Relaxed crystal structures

MnFe2GaO6 (P-1), relaxed in r2SCAN+U:
{"group": "P-1", "cell": {"a": 4.981, "b": 5.032, "c": 9.509, "alpha": 89.17, "beta": 75.53, "gamma": 61.59}, "sites": [["Mn", "2i", 0.149, 0.4307, 0.2796], ["Fe", "2i", 0.1431, 0.9342, 0.7791], ["Fe", "2i", 0.3542, 0.3184, 0.9662], ["Ga", "2i", 0.3548, 0.8245, 0.4694], ["O", "2i", 0.0507, 0.622, 0.8686], ["O", "2i", 0.0564, 0.1319, 0.3779], ["O", "2i", 0.2502, 0.6765, 0.1316], ["O", "2i", 0.2666, 0.158, 0.6218], ["O", "2i", 0.422, 0.9388, 0.8845], ["O", "2i", 0.4371, 0.4407, 0.3783]]}

Fe2RhBO6 (Pnma), relaxed in r2SCAN+U:
{"group": "Pbnm", "cell": {"a": 4.466, "b": 10.14, "c": 8.578}, "sites": [["Fe", "8d", 1.002, 0.6271, 0.4363], ["Rh", "4c", 0.982, 0.8995, 0.25], ["B", "4c", 0.4281, 0.7171, 0.25], ["O", "4c", 0.7512, 0.7223, 0.25], ["O", "4c", 0.2968, 0.582, 0.25], ["O", "8d", 0.2814, 0.7837, 0.1115], ["O", "8d", 0.7275, 0.9724, 0.0866]]}

Fe5RhB2O12 (P21/m), relaxed in r2SCAN+U:
{"group": "P2_1/m", "cell": {"a": 10.093, "b": 8.568, "c": 4.473, "beta": 91.25}, "sites": [["Rh", "2e", 0.8992, 0.25, 0.9769], ["Fe", "2e", 0.4114, 0.25, 0.5221], ["Fe", "4f", 0.6286, 0.4389, -0.0122], ["Fe", "4f", 0.1276, 0.4328, 0.5051], ["B", "2e", 0.7174, 0.25, 0.4141], ["B", "2e", 0.2167, 0.25, 0.075], ["O", "2e", 0.7201, 0.25, 0.7388], ["O", "2e", 0.2215, 0.25, 0.7561], ["O", "2e", 0.5815, 0.25, 0.2809], ["O", "2e", 0.0814, 0.25, 0.2073], ["O", "4f", 0.7839, 0.1112, 0.2731], ["O", "4f", 0.2851, 0.1123, 0.2255], ["O", "4f", 0.9712, 0.0859, 0.7255], ["O", "4f", 0.4663, 0.0829, 0.7637]]}

Fe2RhBO6 (P212121), relaxed in r2SCAN+U:
{"group": "P2_12_12_1", "cell": {"a": 10.073, "b": 8.579, "c": 4.482}, "sites": [["Fe", "4a", 0.9138, 0.248, 0.2223], ["Rh", "4a", 0.6334, 0.4277, 0.2391], ["Fe", "4a", 0.6269, 0.0624, 0.2395], ["B", "4a", 0.7221, 0.2502, 0.6655], ["O", "4a", 0.723, 0.2488, 0.9854], ["O", "4a", 0.5847, 0.2526, 0.528], ["O", "4a", 0.7872, 0.1137, 0.5224], ["O", "4a", 0.7915, 0.3875, 0.5124], ["O", "4a", 0.9648, 0.0722, 1.0015], ["O", "4a", 0.9663, 0.414, 0.978]]}

Fe2RhBO6 (Pm), relaxed in r2SCAN+U:
{"group": "Pm", "cell": {"a": 8.883, "b": 3.101, "c": 8.811, "beta": 119.99}, "sites": [["Rh", "1a", 0.364, 0, 0.029], ["Rh", "1b", 0.3367, 0.5, 0.3575], ["Fe", "1a", 0.9839, 0, 0.319], ["Fe", "1b", 0.6546, 0.5, 0.9774], ["Fe", "1a", 0.6785, 0, 0.6549], ["Fe", "1b", 0.0231, 0.5, 0.6777], ["B", "1b", 0.6698, 0.5, 0.3321], ["B", "1a", 0.3289, 0, 0.6614], ["O", "1b", 0.5524, 0.5, 0.1509], ["O", "1a", 0.3994, 0, 0.5499], ["O", "1b", 0.845, 0.5, 0.3949], ["O", "1a", 0.4446, 0, 0.8396], ["O", "1b", 0.6022, 0.5, 0.4432], ["O", "1a", 0.1523, 0, 0.5952], ["O", "1a", 0.2803, 0, 0.1969], ["O", "1b", 0.0907, 0.5, 0.2973], ["O", "1a", 0.7806, 0, 0.0911], ["O", "1b", 0.689, 0.5, 0.7819], ["O", "1a", 0.9052, 0, 0.6889], ["O", "1b", 0.2113, 0.5, 0.9093]]}

Fe2RhBO6 (Pna21), relaxed in r2SCAN+U:
{"group": "Pna2_1", "cell": {"a": 10.07, "b": 4.47, "c": 8.606}, "sites": [["Fe", "4a", 0.914, 0.9737, 0.25], ["Rh", "4a", 0.6325, 0.9893, 0.428], ["Fe", "4a", 0.6275, 0.9919, 0.0638], ["B", "4a", 0.7234, 0.4161, 0.2502], ["O", "4a", 0.7229, 0.7367, 0.2481], ["O", "4a", 0.5854, 0.2763, 0.2515], ["O", "4a", 0.7913, 0.2637, 0.1163], ["O", "4a", 0.7888, 0.2735, 0.3887], ["O", "4a", 0.9671, 0.7294, 0.0849], ["O", "4a", 0.964, 0.7508, 0.4263]]}

Fe2RhBO6 (P21/c), relaxed in r2SCAN+U:
{"group": "P2_1/c", "cell": {"a": 8.56, "b": 4.484, "c": 10.102, "beta": 91.43}, "sites": [["Fe", "4e", 0.2555, 0.9686, 0.9153], ["Rh", "4e", 0.4245, 0.9911, 0.6341], ["Fe", "4e", 0.0617, 0.9858, 0.6294], ["B", "4e", 0.2483, 0.415, 0.7234], ["O", "4e", 0.2475, 0.7344, 0.7252], ["O", "4e", 0.248, 0.2806, 0.5856], ["O", "4e", 0.1117, 0.2704, 0.7858], ["O", "4e", 0.3862, 0.2629, 0.7935], ["O", "4e", 0.0859, 0.7329, 0.9688], ["O", "4e", 0.4288, 0.7369, 0.9654]]}
